Relaxed structures from a DFT study of (3-aminopropyl)triethoxysilane adsorbed on Si0.5Ge0.5(100)-(2×1), with one H on each dimer atom

They can include metastable forms and reference structures, such as a clean host or a free molecule. Learned potentials proposed many of the starting structures, and made any amorphous part.

A slab (C9Ge56H71NO3Si57), relaxed in r2SCAN+rVV10 with the first 64 atoms held:
197
Lattice="15.6507 0 0 0 15.6507 0 0 0 35" pbc="T T F"
H 3.106 1.932 5.044
H 12.511 1.949 5.015
H 0.802 1.977 5.049
H 4.72 1.985 5.044
H 7.021 1.953 5.046
H 8.6 1.961 5.017
H 10.97 1.971 5.021
H 14.876 1.952 5.017
H 0.786 5.855 5
H 3.148 5.877 5.029
H 4.722 5.863 5.037
H 7.016 5.871 5.036
H 8.607 5.855 5.006
H 10.966 5.875 5.018
H 12.543 5.861 5.042
H 14.841 5.87 5.036
H 0.775 9.786 5.017
H 3.144 9.796 5.021
H 4.685 9.774 5.015
H 7.051 9.777 5.017
H 8.627 9.803 5.049
H 10.931 9.757 5.044
H 12.545 9.81 5.044
H 14.847 9.778 5.046
H 0.782 13.68 5.006
H 3.14 13.701 5.018
H 4.718 13.687 5.042
H 7.015 13.696 5.036
H 8.612 13.68 5
H 10.973 13.703 5.029
H 12.547 13.688 5.037
H 14.841 13.697 5.036
Si 1.956 1.956 5.959
Si 5.869 1.956 5.959
Ge 9.782 1.956 5.959
Ge 13.694 1.956 5.959
Ge 1.956 5.869 5.959
Si 5.869 5.869 5.959
Ge 9.782 5.869 5.959
Si 13.694 5.869 5.959
Ge 1.956 9.782 5.959
Ge 5.869 9.782 5.959
Si 9.782 9.782 5.959
Si 13.694 9.782 5.959
Ge 1.956 13.694 5.959
Si 5.869 13.694 5.959
Ge 9.782 13.694 5.959
Si 13.694 13.694 5.959
Ge 1.956 0 7.343
Si 5.869 0 7.343
Si 9.782 0 7.343
Si 13.694 0 7.343
Si 1.956 3.913 7.343
Ge 5.869 3.913 7.343
Ge 9.782 3.913 7.343
Ge 13.694 3.913 7.343
Si 1.956 7.825 7.343
Si 5.869 7.825 7.343
Ge 9.782 7.825 7.343
Si 13.694 7.825 7.343
Ge 1.956 11.738 7.343
Ge 5.869 11.738 7.343
Si 9.782 11.738 7.343
Ge 13.694 11.738 7.343
Ge 7.826 -0.001 8.72
Ge 0.025 3.921 8.744
Si 11.741 3.938 8.715
Si 3.891 3.965 8.705
Ge 0.001 7.826 8.724
Si 3.913 7.768 8.678
Si 11.765 7.793 8.688
Ge 7.851 11.744 8.74
Si 3.914 11.762 8.717
Si 11.717 11.789 8.702
Si 3.939 15.618 8.69
Si 11.739 15.593 8.675
Ge 7.821 3.954 8.786
Ge 7.795 7.79 8.759
Ge 15.646 11.778 8.788
Ge 15.62 15.617 8.762
Ge 11.761 1.934 9.986
Ge 3.937 1.956 9.988
Ge 3.93 9.758 9.992
Ge 11.762 9.781 9.983
Si 7.804 1.958 10.058
Si 15.63 1.954 10.058
Si 3.937 5.875 10.141
Si 7.804 9.777 10.051
Si 15.632 9.784 10.065
Si 11.764 13.7 10.135
Si 7.792 5.88 10.23
Ge 11.758 5.873 10.17
Ge 15.642 5.877 10.228
Ge 3.931 13.697 10.173
Ge 7.814 13.701 10.219
Si 15.616 13.705 10.231
Ge 1.949 1.933 11.368
Si 5.878 1.932 11.357
Ge 9.774 1.952 11.365
Si 13.7 1.965 11.358
Ge 1.947 9.778 11.382
Si 5.878 9.79 11.352
Ge 9.774 9.754 11.358
Si 13.698 9.763 11.354
Ge 2.013 5.881 11.631
Si 5.845 5.899 11.581
Ge 9.759 5.904 11.636
Si 13.686 5.87 11.642
Ge 1.93 13.722 11.642
Si 5.865 13.689 11.64
Ge 9.836 13.695 11.615
Si 13.667 13.721 11.579
Si 5.876 0.102 12.842
Si 13.708 0.12 12.822
Ge 5.846 3.813 12.849
Si 13.676 3.799 12.839
Si 5.88 7.95 12.818
Si 13.699 7.936 12.84
Si 5.848 11.621 12.835
Ge 13.669 11.641 12.848
Si 1.938 0.12 12.911
Ge 9.78 0.105 12.946
Ge 1.977 3.798 12.94
Ge 9.806 3.811 12.934
Si 9.766 7.95 12.91
Ge 9.797 11.616 12.927
Ge 1.96 7.938 12.978
Ge 1.98 11.637 12.956
Ge 3.927 0.706 14.116
Si 7.772 0.698 14.115
Si 15.625 0.694 14.074
Ge 11.806 0.763 14.146
Si 3.939 3.146 14.131
Ge 15.594 3.147 14.128
Si 11.796 3.206 14.113
Si 7.799 8.517 14.066
Ge 11.752 8.546 14.117
Si 15.586 8.531 14.123
Si 3.977 11.037 14.124
Ge 7.767 10.971 14.124
Si 11.756 10.989 14.129
Ge 7.801 3.147 14.162
Ge 3.995 8.603 14.162
Ge 15.617 10.978 14.171
H 3.967 0.149 15.548
H 7.724 0.162 15.508
H 15.577 0.159 15.467
H 4.003 3.64 15.537
H 11.84 3.748 15.504
H 7.757 7.964 15.453
H 11.791 7.983 15.547
H 15.481 7.97 15.503
H 11.797 11.509 15.529
H 4.064 11.608 15.498
H 11.866 0.219 15.583
H 7.75 3.678 15.605
H 15.538 3.664 15.576
H 4.107 8.066 15.59
H 7.729 11.499 15.568
H 15.521 11.538 15.601
H 2.001 6.458 16.069
H 2.069 4.771 16.587
H 4.342 5.827 16.632
N 1.795 9.609 16.722
C 2.207 5.802 16.919
H 2.031 8.634 16.88
H 0.795 9.7 16.868
H 5.933 9.287 17.126
C 3.617 6.005 17.432
H 2.41 11.491 17.364
H 3.585 10.208 17.571
H 1.473 6.005 17.703
H 7.605 9.49 17.665
C 2.523 10.447 17.673
O 3.814 7.35 17.873
C 6.561 9.606 17.961
H 3.837 5.314 18.25
H 6.371 10.663 18.155
H 6.426 7.717 18.991
C 2.105 10.318 19.139
C 6.262 8.782 19.194
H 1.319 8.293 19.264
H 1.097 10.733 19.258
Si 3.708 7.938 19.392
O 4.917 9.005 19.625
C 2.137 8.885 19.691
H 2.775 10.947 19.734
H 6.918 9.068 20.02
O 3.824 6.621 20.358
H 1.94 8.91 20.769
C 3.809 6.698 21.782
H 2.541 4.977 22.001
H 1.67 6.516 21.98
H 4.715 6.207 22.149
H 3.853 7.744 22.113
C 2.575 6.016 22.33
H 2.58 6.035 23.422

A slab (C9Ge56H71NO3Si57), relaxed in r2SCAN+rVV10 with the first 64 atoms held:
197
Lattice="15.6507 0 0 0 15.6507 0 0 0 35" pbc="T T F"
H 3.106 1.932 5.044
H 12.511 1.949 5.015
H 0.802 1.977 5.049
H 4.72 1.985 5.044
H 7.021 1.953 5.046
H 8.6 1.961 5.017
H 10.97 1.971 5.021
H 14.876 1.952 5.017
H 0.786 5.855 5
H 3.148 5.877 5.029
H 4.722 5.863 5.037
H 7.016 5.871 5.036
H 8.607 5.855 5.006
H 10.966 5.875 5.018
H 12.543 5.861 5.042
H 14.841 5.87 5.036
H 0.775 9.786 5.017
H 3.144 9.796 5.021
H 4.685 9.774 5.015
H 7.051 9.777 5.017
H 8.627 9.803 5.049
H 10.931 9.757 5.044
H 12.545 9.81 5.044
H 14.847 9.778 5.046
H 0.782 13.68 5.006
H 3.14 13.701 5.018
H 4.718 13.687 5.042
H 7.015 13.696 5.036
H 8.612 13.68 5
H 10.973 13.703 5.029
H 12.547 13.688 5.037
H 14.841 13.697 5.036
Si 1.956 1.956 5.959
Si 5.869 1.956 5.959
Ge 9.782 1.956 5.959
Ge 13.694 1.956 5.959
Ge 1.956 5.869 5.959
Si 5.869 5.869 5.959
Ge 9.782 5.869 5.959
Si 13.694 5.869 5.959
Ge 1.956 9.782 5.959
Ge 5.869 9.782 5.959
Si 9.782 9.782 5.959
Si 13.694 9.782 5.959
Ge 1.956 13.694 5.959
Si 5.869 13.694 5.959
Ge 9.782 13.694 5.959
Si 13.694 13.694 5.959
Ge 1.956 0 7.343
Si 5.869 0 7.343
Si 9.782 0 7.343
Si 13.694 0 7.343
Si 1.956 3.913 7.343
Ge 5.869 3.913 7.343
Ge 9.782 3.913 7.343
Ge 13.694 3.913 7.343
Si 1.956 7.825 7.343
Si 5.869 7.825 7.343
Ge 9.782 7.825 7.343
Si 13.694 7.825 7.343
Ge 1.956 11.738 7.343
Ge 5.869 11.738 7.343
Si 9.782 11.738 7.343
Ge 13.694 11.738 7.343
Ge 7.824 -0.001 8.722
Ge 0.023 3.911 8.741
Si 11.738 3.931 8.709
Si 3.897 3.951 8.692
Ge 0 7.825 8.722
Si 3.909 7.784 8.684
Si 11.77 7.811 8.699
Ge 7.85 11.748 8.74
Si 3.913 11.759 8.722
Si 11.721 11.78 8.714
Si 3.944 15.619 8.683
Si 11.735 15.593 8.667
Ge 7.821 3.954 8.788
Ge 7.795 7.791 8.761
Ge 15.644 11.784 8.792
Ge 15.62 15.608 8.76
Ge 11.759 1.929 9.982
Ge 3.939 1.951 9.986
Ge 3.893 9.767 10.03
Ge 11.802 9.784 10.04
Si 15.628 1.944 10.054
Si 7.802 1.959 10.062
Si 3.965 5.86 10.103
Ge 11.742 5.869 10.147
Si 7.803 9.78 10.052
Si 15.623 9.782 10.063
Si 11.762 13.706 10.121
Si 7.794 5.881 10.233
Ge 15.637 5.87 10.214
Ge 3.931 13.705 10.159
Ge 7.812 13.702 10.225
Si 15.618 13.709 10.241
Ge 1.949 1.916 11.361
Si 5.874 1.935 11.363
Ge 9.775 1.949 11.363
Si 13.697 1.954 11.354
Ge 1.887 9.831 11.435
Si 5.87 9.797 11.351
Ge 9.774 9.762 11.364
Si 13.757 9.798 11.439
Ge 2.048 5.835 11.559
Si 5.846 5.891 11.581
Ge 9.761 5.903 11.64
Si 13.66 5.851 11.613
Ge 1.952 13.706 11.633
Si 5.855 13.693 11.637
Ge 9.839 13.695 11.608
Si 13.648 13.713 11.567
Si 5.869 0.104 12.847
Si 13.706 0.106 12.813
Si 13.672 3.793 12.828
Si 13.662 7.9 12.847
Si 5.888 7.951 12.81
Si 5.837 11.625 12.839
Si 1.94 0.104 12.902
Ge 9.781 0.102 12.944
Ge 1.98 3.788 12.916
Ge 5.84 3.813 12.864
Ge 9.807 3.808 12.933
Ge 2.008 7.886 12.881
Si 9.76 7.955 12.912
Ge 9.804 11.624 12.933
Ge 13.758 11.697 12.916
Ge 1.863 11.684 13.025
Ge 3.918 0.714 14.12
Si 7.772 0.694 14.111
Si 15.625 0.676 14.061
Ge 11.81 0.756 14.142
Ge 15.596 3.129 14.101
Si 3.924 3.158 14.142
Si 11.798 3.2 14.11
Si 15.63 7.526 14.07
Si 7.795 8.534 14.074
Ge 3.99 8.602 14.134
Ge 11.734 8.573 14.135
Ge 7.764 10.988 14.121
Si 11.785 11.025 14.117
Si 3.929 11.054 14.088
Ge 7.805 3.142 14.161
H 15.594 6.102 14.499
Ge 15.584 11.491 14.561
H 15.59 12.986 15.032
H 7.727 0.163 15.506
H 15.577 0.173 15.465
H 3.945 3.684 15.539
H 11.848 3.749 15.499
H 7.743 7.999 15.469
H 15.58 9.427 15.514
H 4.04 11.548 15.496
H 11.78 11.502 15.534
H 3.96 0.152 15.552
H 11.866 0.218 15.582
H 7.774 3.663 15.608
H 15.551 3.653 15.55
H 4.053 8.018 15.554
H 11.749 7.996 15.565
H 7.72 11.498 15.573
N 0.124 8.397 15.707
H 5.87 5.863 16.034
H 1.108 8.413 16.019
H 1.378 5.925 16.198
H 14.648 5.836 16.624
H 13.919 8.094 16.646
C 14.973 7.945 16.885
H 1.77 11.068 17.048
C 6.048 5.715 17.101
C 1.047 6.024 17.241
H 5.887 4.661 17.332
H 7.089 5.965 17.314
C 15.234 6.492 17.275
H 3.891 9.757 17.306
O 2.271 8.509 17.544
H 1.091 5 17.625
O 3.771 6.217 17.613
H 5.277 7.64 17.672
H 15.239 8.624 17.698
C 5.119 6.582 17.915
C 3.054 9.625 17.998
C 2.192 10.863 18.034
Si 2.412 6.957 18.084
H 14.82 6.362 18.279
H 2.786 11.728 18.333
H 1.371 10.746 18.744
H 5.294 6.451 18.988
H 3.463 9.4 18.99
O 2.401 6.97 19.718
H 0.731 8.208 19.86
C 1.399 7.616 20.5
H 0.098 5.902 20.626
H 1.904 8.318 21.171
C 0.613 6.596 21.292
H 1.282 6.02 21.933
H 15.52 7.09 21.92

A slab (C9Ge56H71NO3Si57), relaxed in r2SCAN+rVV10 with the first 64 atoms held:
197
Lattice="15.6507 0 0 0 15.6507 0 0 0 35" pbc="T T F"
H 3.106 1.932 5.044
H 12.511 1.949 5.015
H 0.802 1.977 5.049
H 4.72 1.985 5.044
H 7.021 1.953 5.046
H 8.6 1.961 5.017
H 10.97 1.971 5.021
H 14.876 1.952 5.017
H 0.786 5.855 5
H 3.148 5.877 5.029
H 4.722 5.863 5.037
H 7.016 5.871 5.036
H 8.607 5.855 5.006
H 10.966 5.875 5.018
H 12.543 5.861 5.042
H 14.841 5.87 5.036
H 0.775 9.786 5.017
H 3.144 9.796 5.021
H 4.685 9.774 5.015
H 7.051 9.777 5.017
H 8.627 9.803 5.049
H 10.931 9.757 5.044
H 12.545 9.81 5.044
H 14.847 9.778 5.046
H 0.782 13.68 5.006
H 3.14 13.701 5.018
H 4.718 13.687 5.042
H 7.015 13.696 5.036
H 8.612 13.68 5
H 10.973 13.703 5.029
H 12.547 13.688 5.037
H 14.841 13.697 5.036
Si 1.956 1.956 5.959
Si 5.869 1.956 5.959
Ge 9.782 1.956 5.959
Ge 13.694 1.956 5.959
Ge 1.956 5.869 5.959
Si 5.869 5.869 5.959
Ge 9.782 5.869 5.959
Si 13.694 5.869 5.959
Ge 1.956 9.782 5.959
Ge 5.869 9.782 5.959
Si 9.782 9.782 5.959
Si 13.694 9.782 5.959
Ge 1.956 13.694 5.959
Si 5.869 13.694 5.959
Ge 9.782 13.694 5.959
Si 13.694 13.694 5.959
Ge 1.956 0 7.343
Si 5.869 0 7.343
Si 9.782 0 7.343
Si 13.694 0 7.343
Si 1.956 3.913 7.343
Ge 5.869 3.913 7.343
Ge 9.782 3.913 7.343
Ge 13.694 3.913 7.343
Si 1.956 7.825 7.343
Si 5.869 7.825 7.343
Ge 9.782 7.825 7.343
Si 13.694 7.825 7.343
Ge 1.956 11.738 7.343
Ge 5.869 11.738 7.343
Si 9.782 11.738 7.343
Ge 13.694 11.738 7.343
Ge 7.825 -0.001 8.722
Ge 0.024 3.918 8.741
Si 11.74 3.939 8.717
Si 3.892 3.963 8.703
Ge 0 7.823 8.719
Si 3.914 7.768 8.676
Si 11.765 7.793 8.69
Ge 7.851 11.743 8.743
Si 3.915 11.765 8.714
Si 11.716 11.787 8.705
Si 3.94 15.619 8.689
Si 11.739 15.592 8.676
Ge 7.822 3.955 8.788
Ge 7.795 7.791 8.763
Ge 15.646 11.781 8.785
Ge 15.62 15.618 8.76
Ge 11.759 1.934 9.987
Ge 3.938 1.955 9.987
Ge 3.936 9.761 9.984
Ge 11.758 9.779 9.992
Si 7.802 1.959 10.06
Si 15.629 1.952 10.057
Si 3.94 5.873 10.136
Si 7.807 9.777 10.061
Si 15.631 9.784 10.052
Si 11.764 13.698 10.137
Si 7.794 5.881 10.235
Ge 11.754 5.874 10.175
Ge 15.638 5.874 10.222
Ge 3.933 13.698 10.172
Ge 7.813 13.7 10.224
Si 15.62 13.708 10.228
Si 13.706 9.76 11.349
Ge 1.949 1.929 11.363
Si 5.875 1.934 11.36
Ge 9.772 1.953 11.366
Si 13.7 1.965 11.358
Ge 9.773 9.748 11.379
Ge 1.947 9.778 11.36
Si 5.874 9.793 11.355
Ge 2.01 5.871 11.614
Si 5.845 5.896 11.582
Si 13.686 5.869 11.643
Ge 1.934 13.728 11.639
Si 5.861 13.689 11.648
Ge 9.836 13.692 11.618
Si 13.673 13.724 11.577
Ge 9.758 5.907 11.65
Si 5.871 0.105 12.847
Si 13.71 0.121 12.823
Si 13.677 3.799 12.841
Si 5.885 7.95 12.815
Si 13.701 7.937 12.839
Si 5.858 11.62 12.848
Ge 13.677 11.64 12.838
Si 1.94 0.123 12.915
Ge 9.778 0.104 12.945
Ge 1.976 3.794 12.928
Ge 5.843 3.813 12.856
Ge 9.802 3.81 12.94
Ge 1.952 7.932 12.94
Si 9.76 7.946 12.942
Ge 1.982 11.634 12.933
Ge 9.797 11.619 12.939
Ge 3.925 0.719 14.125
Si 7.771 0.694 14.115
Si 15.626 0.697 14.075
Ge 11.805 0.757 14.145
Si 3.93 3.163 14.139
Si 11.795 3.2 14.111
Ge 15.598 3.151 14.126
Si 7.786 8.517 14.092
Si 15.598 8.525 14.112
Ge 3.979 8.577 14.138
Ge 11.762 8.558 14.121
Si 3.971 11.024 14.113
Ge 7.772 10.97 14.148
Si 11.77 11 14.126
Ge 7.798 3.141 14.166
Ge 15.627 10.974 14.159
H 7.725 0.157 15.507
H 15.578 0.162 15.468
H 3.969 3.686 15.536
H 11.844 3.737 15.504
H 7.679 7.96 15.466
H 15.548 7.987 15.504
H 11.849 11.533 15.517
H 4.008 11.574 15.5
H 3.963 0.155 15.554
H 11.866 0.216 15.582
H 7.746 3.66 15.612
H 15.556 3.674 15.572
H 4.028 8.007 15.563
H 11.851 8.018 15.555
H 7.733 11.509 15.585
H 15.574 11.506 15.601
H 9.647 5.545 15.711
H 9.773 7.176 16.377
H 5.73 9.637 16.45
C 9.765 6.117 16.649
H 11.81 6.081 16.774
H 7.649 5.962 16.969
H 10.255 10.848 17.009
N 11.015 5.831 17.35
H 11.092 4.836 17.531
C 8.568 5.836 17.549
O 8.994 9.349 17.523
C 5.833 9.617 17.543
H 8.6 4.78 17.846
H 11.612 8.865 17.786
H 6.409 10.508 17.825
O 6.539 8.429 17.895
H 3.912 8.735 17.933
C 9.997 10.288 17.912
H 3.906 10.507 17.898
C 4.476 9.628 18.206
Si 8.042 8.492 18.537
C 11.22 9.606 18.484
H 9.576 10.991 18.637
H 12.002 10.341 18.69
C 8.536 6.725 18.802
H 9.518 6.701 19.282
H 4.582 9.648 19.292
H 10.977 9.097 19.419
H 7.825 6.311 19.527
O 8.055 9.349 19.936
H 6.541 8.23 20.823
C 7.314 8.962 21.091
H 6.799 9.853 21.461
H 8.734 7.499 21.796
C 8.235 8.402 22.153
H 8.999 9.135 22.415
H 7.672 8.15 23.054

A slab (C9Ge56H71NO3Si57), relaxed in r2SCAN+rVV10 with the first 64 atoms held:
197
Lattice="15.6507 0 0 0 15.6507 0 0 0 35" pbc="T T F"
H 3.106 1.932 5.044
H 12.511 1.949 5.015
H 0.802 1.977 5.049
H 4.72 1.985 5.044
H 7.021 1.953 5.046
H 8.6 1.961 5.017
H 10.97 1.971 5.021
H 14.876 1.952 5.017
H 0.786 5.855 5
H 3.148 5.877 5.029
H 4.722 5.863 5.037
H 7.016 5.871 5.036
H 8.607 5.855 5.006
H 10.966 5.875 5.018
H 12.543 5.861 5.042
H 14.841 5.87 5.036
H 0.775 9.786 5.017
H 3.144 9.796 5.021
H 4.685 9.774 5.015
H 7.051 9.777 5.017
H 8.627 9.803 5.049
H 10.931 9.757 5.044
H 12.545 9.81 5.044
H 14.847 9.778 5.046
H 0.782 13.68 5.006
H 3.14 13.701 5.018
H 4.718 13.687 5.042
H 7.015 13.696 5.036
H 8.612 13.68 5
H 10.973 13.703 5.029
H 12.547 13.688 5.037
H 14.841 13.697 5.036
Si 1.956 1.956 5.959
Si 5.869 1.956 5.959
Ge 9.782 1.956 5.959
Ge 13.694 1.956 5.959
Ge 1.956 5.869 5.959
Si 5.869 5.869 5.959
Ge 9.782 5.869 5.959
Si 13.694 5.869 5.959
Ge 1.956 9.782 5.959
Ge 5.869 9.782 5.959
Si 9.782 9.782 5.959
Si 13.694 9.782 5.959
Ge 1.956 13.694 5.959
Si 5.869 13.694 5.959
Ge 9.782 13.694 5.959
Si 13.694 13.694 5.959
Ge 1.956 0 7.343
Si 5.869 0 7.343
Si 9.782 0 7.343
Si 13.694 0 7.343
Si 1.956 3.913 7.343
Ge 5.869 3.913 7.343
Ge 9.782 3.913 7.343
Ge 13.694 3.913 7.343
Si 1.956 7.825 7.343
Si 5.869 7.825 7.343
Ge 9.782 7.825 7.343
Si 13.694 7.825 7.343
Ge 1.956 11.738 7.343
Ge 5.869 11.738 7.343
Si 9.782 11.738 7.343
Ge 13.694 11.738 7.343
Ge 0.025 3.916 8.741
Si 11.74 3.937 8.715
Si 3.892 3.963 8.702
Ge 0 7.827 8.721
Si 3.914 7.769 8.675
Si 11.766 7.795 8.688
Ge 7.851 11.746 8.743
Si 3.915 11.765 8.716
Si 11.717 11.79 8.707
Si 3.94 15.618 8.689
Ge 7.826 15.649 8.723
Si 11.739 15.592 8.678
Ge 7.821 3.951 8.786
Ge 7.794 7.791 8.759
Ge 15.646 11.782 8.789
Ge 15.619 15.615 8.763
Ge 11.76 1.933 9.987
Ge 3.937 1.954 9.985
Ge 3.933 9.76 9.988
Ge 11.763 9.781 9.988
Si 15.627 1.95 10.059
Si 7.807 1.957 10.061
Si 3.94 5.875 10.132
Si 7.803 9.777 10.054
Si 15.629 9.786 10.06
Si 11.765 13.7 10.144
Si 7.791 5.879 10.225
Ge 11.758 5.874 10.166
Ge 15.641 5.875 10.215
Ge 3.93 13.699 10.175
Ge 7.82 13.702 10.229
Si 15.614 13.707 10.239
Ge 1.95 1.924 11.362
Si 5.877 1.937 11.354
Ge 9.775 1.945 11.37
Si 13.698 1.965 11.359
Ge 1.947 9.782 11.37
Si 5.875 9.789 11.355
Ge 9.771 9.755 11.362
Si 13.702 9.761 11.359
Ge 2.013 5.873 11.609
Si 5.845 5.897 11.577
Ge 9.756 5.899 11.627
Si 13.691 5.866 11.632
Ge 1.932 13.732 11.648
Si 5.863 13.694 11.644
Ge 9.841 13.7 11.633
Si 13.668 13.726 11.596
Si 5.872 0.111 12.842
Si 13.704 0.13 12.836
Ge 5.843 3.817 12.849
Si 13.679 3.805 12.833
Si 5.883 7.944 12.82
Si 13.702 7.924 12.836
Si 5.851 11.622 12.839
Si 1.937 0.127 12.926
Ge 1.978 3.796 12.917
Ge 9.81 3.813 12.926
Ge 1.954 7.93 12.945
Si 9.764 7.939 12.902
Ge 1.977 11.638 12.947
Ge 9.807 11.615 12.936
Ge 13.664 11.636 12.862
Ge 9.795 0.11 12.97
Ge 3.93 0.727 14.122
Si 7.769 0.715 14.108
Si 15.621 0.711 14.082
Si 3.93 3.17 14.131
Si 11.799 3.221 14.109
Ge 15.601 3.164 14.117
Si 7.802 8.511 14.069
Ge 11.752 8.52 14.104
Si 15.595 8.515 14.113
Ge 3.981 8.582 14.145
Si 3.973 11.025 14.115
Ge 7.771 10.963 14.12
Si 11.755 10.956 14.134
Ge 11.814 0.778 14.178
Ge 7.804 3.162 14.156
Ge 15.62 10.964 14.168
H 7.701 0.192 15.508
H 15.562 0.179 15.471
H 3.969 3.694 15.528
H 11.833 3.789 15.489
H 7.754 7.978 15.463
H 11.789 7.954 15.534
H 15.547 7.977 15.505
H 11.796 11.417 15.542
H 4.035 11.557 15.509
H 3.998 0.173 15.553
H 11.892 0.272 15.621
H 7.755 3.686 15.601
H 15.576 3.715 15.55
H 4.042 8.038 15.581
H 7.718 11.476 15.573
H 15.567 11.479 15.617
H 1.323 13.736 15.814
H 9.439 14.449 15.808
H 9.599 12.843 15.952
N 10.086 13.723 16.096
H 12.742 13.512 16.342
C 1.763 13.837 16.808
H 2.583 13.122 16.895
H 2.169 14.846 16.9
H 13.384 2.365 16.999
H 15.001 1.677 17.227
H 13.42 12.213 17.299
C 12.841 13.142 17.368
C 10.398 13.876 17.523
H 11.101 11.863 17.636
C 14.177 2.187 17.728
H 10.789 14.886 17.675
H 0.297 12.586 17.766
O 15.36 14.584 17.801
C 0.729 13.588 17.881
C 11.446 12.856 17.951
H 14.533 3.153 18.093
H 9.511 13.769 18.164
O 13.106 0.122 18.388
Si 13.843 14.318 18.376
C 13.659 1.344 18.871
H 1.191 13.629 18.874
H 11.491 12.825 19.043
H 12.862 1.866 19.408
H 14.466 1.149 19.588
O 13.958 13.627 19.858
H 15.433 14.883 20.615
C 14.67 14.174 20.962
H 13.197 0.021 21.458
H 15.196 13.349 21.451
C 13.723 14.844 21.936
H 12.981 14.128 22.291
H 14.271 15.232 22.797
